Relaxed structures: In0.875Ga0.125As/InP on In0.625Al0.375As(001)

Each layer is strained to the substrate's lattice, and an alloy is one quasirandom cell.

A superlattice of the two layers (As24Ga3In45P24), relaxed in r2SCAN:
96
Lattice="8.3835 0 0 0 8.3835 0 0 0 35.9513" pbc="T T T"
In 0.005 0.004 0.736
In 4.185 0.004 0.747
In 0.004 4.186 0.745
Ga 4.186 4.188 0.743
As 2.193 4.177 2.211
As 6.188 4.186 2.191
As 2.091 0.015 2.301
As 6.29 0.005 2.28
In 6.269 2.118 3.804
In 2.111 6.265 3.797
In 6.269 6.265 3.788
In 2.113 2.119 3.851
As 8.378 6.276 5.338
As 4.216 2.095 5.414
As 8.359 2.104 5.385
As 4.195 6.287 5.365
In 4.217 4.214 6.942
In 8.355 4.212 6.934
In 4.215 8.36 6.946
In 8.355 8.359 6.941
As 2.094 4.192 8.446
As 2.103 0.001 8.473
As 6.288 4.29 8.545
As 6.274 8.281 8.57
In 2.12 2.113 10.014
In 6.27 2.109 10.013
In 2.114 6.272 10.012
Ga 6.272 6.268 10.016
As 8.286 6.286 11.432
As 0.003 2.091 11.527
As 4.289 6.198 11.515
As 4.197 2.192 11.611
Ga 4.22 4.217 13.017
In 8.367 4.215 13.031
In 4.215 8.362 13.031
In 8.362 8.355 13.035
As 2.203 4.222 14.457
As 6.189 4.199 14.504
As 2.098 8.363 14.56
As 6.286 8.381 14.609
In 2.121 2.128 16.057
In 6.266 2.126 16.113
In 2.121 6.263 16.107
In 6.266 6.262 16.123
As 0.016 2.123 17.627
As 0.006 6.265 17.648
As 4.177 2.103 17.675
As 4.188 6.283 17.698
In 0.005 0.007 19.184
In 4.188 0.007 19.237
In 0.005 4.188 19.232
In 4.187 4.186 19.249
P 2.083 0.003 20.682
P 6.301 0.005 20.672
P 2.091 4.19 20.703
P 6.293 4.188 20.692
In 6.292 6.293 22.142
In 2.092 2.092 22.155
In 6.292 2.092 22.15
In 2.092 6.293 22.151
P 4.193 2.094 23.608
P 8.382 2.095 23.615
P 4.194 6.29 23.604
P 8.381 6.289 23.611
In 4.192 4.193 25.069
In 8.383 4.193 25.071
In 4.193 8.382 25.068
In 8.383 8.382 25.07
P 2.095 -0.001 26.525
P 6.288 -0.001 26.527
P 2.094 4.192 26.532
P 6.289 4.192 26.533
In 2.092 2.091 27.989
In 6.291 2.091 27.989
In 2.092 6.291 27.989
In 6.291 6.291 27.99
P 4.192 2.09 29.44
P 4.192 6.292 29.439
P -0.001 2.082 29.459
P 0 6.3 29.458
In 4.192 4.192 30.885
In 8.382 4.192 30.897
In 4.192 8.382 30.904
In 8.382 8.382 30.949
P 2.1 4.192 32.341
P 6.282 4.193 32.345
P 2.119 8.382 32.393
P 6.263 8.381 32.397
In 2.12 2.12 33.824
In 6.261 2.12 33.828
In 2.119 6.263 33.827
In 6.262 6.263 33.835
P 0.001 2.098 35.238
P 0.003 6.284 35.248
P 4.188 2.201 35.336
P 4.186 6.182 35.345
